Relaxed structures: P63/mmc Mg(0001) on Pm-3m HoTl(111)

3 cells of Mg(0001) on 1 of HoTl(111), with [01-10] along [10-1]; the film is strained by −3.0% and −3.0% in the plane and +1.5% along its normal. The learned potential PET-MAD placed the film on the substrate, for up to three pairs of terminations. DFT then relaxed up to 6 Å on each side of the interface, with the rest of the substrate held and the rest of the film rigid, and the same atoms of each slab alone.

The interface (Ho6Mg15Tl6), relaxed in r2SCAN+rVV10:
27
Lattice="5.2765 0 0 -2.6383 4.5696 0 0 0 38.4" pbc="T T F"
Ho 0.002 0.002 6.989
Tl 0.002 3.047 7.494
Ho 2.638 1.521 8.88
Tl 0.002 0 10.086
Ho 0 3.045 11.085
Tl 2.638 1.523 12.236
Ho 0 0 13.313
Tl 0.004 3.039 14.408
Ho 2.635 1.518 15.48
Tl 2.638 4.563 16.566
Ho -0.014 3.038 17.794
Tl 2.621 1.519 18.548
Mg -0.869 1.523 20.859
Mg 1.71 3.069 20.859
Mg -0.926 4.529 20.853
Mg 5.255 0.007 23.431
Mg 2.615 1.532 23.462
Mg -0.021 3.054 23.492
Mg 1.741 0.015 26.059
Mg 4.379 1.538 26.059
Mg 1.74 3.061 26.059
Mg 5.259 0.011 28.688
Mg 2.621 1.534 28.688
Mg -0.018 3.057 28.688
Mg 1.742 0.015 31.34
Mg 4.38 1.538 31.34
Mg 1.742 3.062 31.34

The strained slab of P63/mmc Mg(0001) alone (Mg15), relaxed in r2SCAN+rVV10:
15
Lattice="5.2765 0 0 -2.6383 4.5696 0 0 0 24" pbc="T T F"
Mg 1.713 0.005 6.726
Mg 4.351 1.529 6.724
Mg 1.71 3.051 6.723
Mg 5.232 0 9.374
Mg 2.594 1.523 9.375
Mg -0.045 3.046 9.376
Mg 1.713 0.004 11.996
Mg 4.352 1.528 11.996
Mg 1.713 3.051 11.996
Mg 5.232 0 14.624
Mg 2.593 1.524 14.624
Mg -0.045 3.047 14.624
Mg 1.714 0.005 17.277
Mg 4.352 1.528 17.277
Mg 1.714 3.051 17.277

The interface (Ho6Mg15Tl6), relaxed in r2SCAN+rVV10:
27
Lattice="5.2765 0 0 -2.6383 4.5696 0 0 0 38.4" pbc="T T F"
Tl 0 3.052 6.68
Ho 2.638 1.524 7.642
Tl 5.273 0 8.522
Ho -0.003 3.045 9.883
Tl 2.639 1.525 10.936
Ho 0 0 12.058
Tl 0 3.046 13.135
Ho 2.617 1.535 14.236
Tl 5.255 0.016 15.266
Ho -0.021 3.071 16.431
Tl 2.621 1.55 17.646
Ho -0.011 0.028 18.476
Mg -0.013 3.086 20.129
Mg 2.639 1.557 20.739
Mg -0.006 0.034 21.504
Mg 0.919 1.639 23.828
Mg 3.486 0.071 23.862
Mg -1.718 3.076 23.857
Mg 0.021 0.075 26.484
Mg 2.659 1.598 26.484
Mg 0.02 3.122 26.484
Mg 3.539 0.071 29.113
Mg 0.901 1.594 29.113
Mg -1.738 3.118 29.113
Mg 0.021 0.076 31.765
Mg 2.66 1.599 31.765
Mg 0.021 3.122 31.765
